Relaxed surfaces of TaCuAu2Te4 (P-42m)

Miller indices refer to the conventional cell with roughly a = 6.2 Å, c = 6.1 Å. A slab's termination, or an adsorbate's site, needn't be the most stable one. Unless it was free, the lattice is the bulk crystal's, which may come from another functional.

A (100) slab (12 Au, 6 Cu, 6 Ta and 24 Te atoms), relaxed in r2SCAN:
48
Lattice="8.6895 0 0 0.2306 8.6864 0 0 0 33.5761" pbc="T T F"
Au 0 0 7.849
Te 6.544 4.233 8.966
Te 2.376 4.454 8.966
Te 6.379 0.114 9.084
Te 2.541 8.572 9.084
Au 2.224 2.225 10.531
Au 6.696 6.462 10.531
Ta 0 0 10.614
Cu 6.573 2.223 10.564
Ta 4.46 4.343 10.583
Cu 2.347 6.464 10.564
Te 4.492 2.103 12.097
Te 8.655 2.233 12.08
Te 0.266 6.454 12.08
Te 4.428 6.583 12.097
Au 0 0 13.663
Au 4.46 4.343 13.673
Te 6.474 0.1 15.268
Te 6.677 4.243 15.267
Te 2.243 4.444 15.267
Te 2.446 8.586 15.268
Ta 0 0 16.789
Au 2.229 2.173 16.788
Cu 6.575 2.172 16.788
Ta 4.46 4.343 16.787
Cu 2.345 6.514 16.788
Au 6.691 6.513 16.788
Te 4.501 2.125 18.308
Te 8.648 2.219 18.309
Te 0.272 6.467 18.309
Te 4.419 6.561 18.308
Au 0 0 19.903
Au 4.46 4.343 19.913
Te 6.451 0.092 21.479
Te 6.691 4.249 21.496
Te 2.229 4.437 21.496
Te 2.469 8.595 21.479
Ta 0 0 22.993
Au 2.177 2.179 23.045
Cu 6.626 2.169 23.013
Ta 4.46 4.343 22.962
Cu 2.294 6.518 23.013
Au 6.743 6.507 23.045
Te 4.513 2.031 24.493
Te 4.407 6.656 24.493
Te 8.634 2.086 24.61
Te 0.286 6.6 24.61
Au 4.46 4.343 25.727

A (100) slab (6 Au, 3 Cu, 3 Ta and 12 Te atoms), relaxed in r2SCAN with the first 11 atoms held:
24
Lattice="6.0623 0 0 0 6.2254 0 0 0 31.9837" pbc="T T F"
Au 0 0 12.083
Te 1.619 1.52 13.675
Te 4.443 4.705 13.675
Ta 0 0 15.196
Cu 3.031 0 15.196
Au 0 3.113 15.196
Te 4.443 1.52 16.716
Te 1.619 4.705 16.716
Au 0 0 18.308
Te 1.619 1.52 19.901
Te 4.443 4.705 19.901
Te 1.527 1.403 7.431
Te 4.535 4.822 7.431
Au 0 3.113 8.918
Ta 0 0 9.048
Cu 3.031 0 8.994
Te 4.426 1.555 10.529
Te 1.636 4.671 10.529
Ta 0 0 21.396
Cu 3.031 0 21.426
Au 0 3.113 21.431
Te 4.373 1.577 22.951
Te 1.69 4.648 22.951
Au 0 0 24.202

A (001) slab (12 Au, 6 Cu, 6 Ta and 24 Te atoms), relaxed in r2SCAN:
48
Lattice="8.804 0 0 0 8.804 0 0 0 33.087" pbc="T T F"
Cu 0 0 7.872
Te 4.402 2.331 8.807
Te 4.402 6.473 8.807
Te 0 2.218 8.908
Te 0 6.586 8.908
Ta 0 0 10.536
Au 2.268 2.179 10.481
Au 6.536 2.179 10.481
Ta 4.402 4.402 10.469
Au 2.268 6.625 10.481
Au 6.536 6.625 10.481
Te 2.159 0 12.118
Te 6.645 0 12.118
Te 2.239 4.402 12.1
Te 6.565 4.402 12.1
Cu 0 0 13.519
Cu 4.402 4.402 13.494
Te 0 2.15 14.929
Te 4.402 2.257 14.917
Te 4.402 6.547 14.917
Te 0 6.654 14.929
Ta 0 0 16.548
Au 2.207 2.195 16.543
Au 6.597 2.195 16.543
Ta 4.402 4.402 16.539
Au 2.207 6.609 16.543
Au 6.597 6.609 16.543
Te 2.145 0 18.17
Te 6.659 0 18.17
Te 2.252 4.402 18.158
Te 6.552 4.402 18.158
Cu 0 0 19.593
Cu 4.402 4.402 19.568
Te 0 2.163 20.987
Te 4.402 2.243 20.969
Te 0 6.641 20.987
Te 4.402 6.561 20.969
Ta 0 0 22.618
Au 2.223 2.134 22.606
Au 6.581 2.134 22.606
Ta 4.402 4.402 22.551
Au 2.223 6.67 22.606
Au 6.581 6.67 22.606
Te 2.184 4.402 24.179
Te 6.62 4.402 24.179
Te 2.071 0 24.28
Te 6.733 0 24.28
Cu 4.402 4.402 25.215

A (110) slab (6 Au, 3 Cu, 3 Ta and 12 Te atoms), relaxed in r2SCAN:
24
Lattice="6.0623 0 0 0 8.804 0 0 0 28.106" pbc="T T F"
Te 1.59 4.205 7.541
Au 0.077 6.342 7.774
Te 4.509 2.313 9.552
Cu 3.032 4.429 9.662
Ta 6.056 4.428 9.727
Te 4.358 6.656 9.698
Au 6.023 2.245 11.821
Te 1.64 4.434 11.849
Au 0.007 6.632 11.835
Te 1.609 0.051 11.907
Cu 3.027 0.038 14.053
Ta 6.059 0.051 14.053
Te 4.438 2.189 14.053
Te 4.452 6.698 14.053
Te 1.609 0.051 16.199
Au 6.023 2.245 16.285
Te 1.64 4.434 16.257
Au 0.007 6.632 16.271
Cu 3.032 4.429 18.444
Ta 6.056 4.428 18.379
Te 4.358 6.656 18.408
Te 4.509 2.313 18.554
Au 0.077 6.342 20.332
Te 1.59 4.205 20.565

A (111) slab (6 Au, 3 Cu, 3 Ta and 12 Te atoms), relaxed in r2SCAN with the first 8 atoms held:
24
Lattice="8.6895 0 0 4.2294 7.5907 0 0 0 23.805" pbc="T T F"
Au 4.46 0.068 11.012
Au 2.23 3.863 11.012
Cu 6.575 3.863 11.012
Te 6.679 1.431 11.842
Te 4.5 5.138 11.842
Te 8.649 5.082 11.922
Te 2.241 1.317 12.005
Ta 4.46 2.621 12.793
Te 12.823 7.535 6.954
Cu 10.853 6.377 7.949
Au 8.666 2.366 7.96
Au 6.284 6.418 7.96
Te 4.453 0.03 8.273
Te 2.194 3.875 8.273
Te 6.426 3.775 8.468
Ta 8.659 5.088 9.223
Au 6.332 0.948 14.441
Au 3.91 5.07 14.441
Cu 2.521 1.481 14.571
Ta 0.322 0.189 14.791
Te 4.494 2.64 15.498
Te 9.083 2.619 15.657
Te 6.709 6.66 15.657
Te 11.272 6.623 16.191
